Relaxed crystal structures

Ti2NbAl (I4/mmm), relaxed in r2SCAN:
{"group": "I4/mmm", "cell": {"a": 3.981, "c": 8.505}, "sites": [["Al", "2a", 0, 0, 0], ["Nb", "2b", 0, 0, 0.5], ["Ti", "4d", 0, 0.5, 0.25]]}

Cu2NiAl (I4/mmm), relaxed in PBEsol:
{"group": "I4/mmm", "cell": {"a": 3.514, "c": 7.493}, "sites": [["Al", "2a", 0, 0, 0], ["Ni", "2b", 0, 0, 0.5], ["Cu", "4d", 0, 0.5, 0.25]]}

Hf2TiAl (I4/mmm), relaxed in r2SCAN:
{"group": "I4/mmm", "cell": {"a": 4.186, "c": 8.753}, "sites": [["Al", "2a", 0, 0, 0], ["Ti", "2b", 0, 0, 0.5], ["Hf", "4d", 0, 0.5, 0.25]]}

Hf3Al (I4/mmm), relaxed in r2SCAN:
{"group": "I4/mmm", "cell": {"a": 4.234, "c": 9.108}, "sites": [["Al", "2a", 0, 0, 0], ["Hf", "2b", 0, 0, 0.5], ["Hf", "4d", 0, 0.5, 0.25]]}

La3Al (I4/mmm), relaxed in PBEsol:
{"group": "I4/mmm", "cell": {"a": 4.816, "c": 9.908}, "sites": [["Al", "2a", 0, 0, 0], ["La", "2b", 0, 0, 0.5], ["La", "4d", 0, 0.5, 0.25]]}

ScZr2Al (I4/mmm), relaxed in r2SCAN:
{"group": "I4/mmm", "cell": {"a": 4.324, "c": 9.055}, "sites": [["Al", "2a", 0, 0, 0], ["Sc", "2b", 0, 0, 0.5], ["Zr", "4d", 0, 0.5, 0.25]]}

TiNbAl2 (I4/mmm), relaxed in PBEsol:
{"group": "I4/mmm", "cell": {"a": 3.95, "c": 8.212}, "sites": [["Ti", "2a", 0, 0, 0], ["Nb", "2b", 0, 0, 0.5], ["Al", "4d", 0, 0.5, 0.25]]}

TiVAl2 (I4/mmm), relaxed in PBEsol:
{"group": "I4/mmm", "cell": {"a": 3.853, "c": 7.968}, "sites": [["Ti", "2a", 0, 0, 0], ["V", "2b", 0, 0, 0.5], ["Al", "4d", 0, 0.5, 0.25]]}

TiTaAl2 (I4/mmm), relaxed in PBEsol:
{"group": "I4/mmm", "cell": {"a": 3.96, "c": 8.147}, "sites": [["Ti", "2a", 0, 0, 0], ["Ta", "2b", 0, 0, 0.5], ["Al", "4d", 0, 0.5, 0.25]]}

LiMgAl2 (I4/mmm), relaxed in r2SCAN:
{"group": "I4/mmm", "cell": {"a": 4.047, "c": 8.587}, "sites": [["Mg", "2a", 0, 0, 0], ["Li", "2b", 0, 0, 0.5], ["Al", "4d", 0, 0.5, 0.25]]}
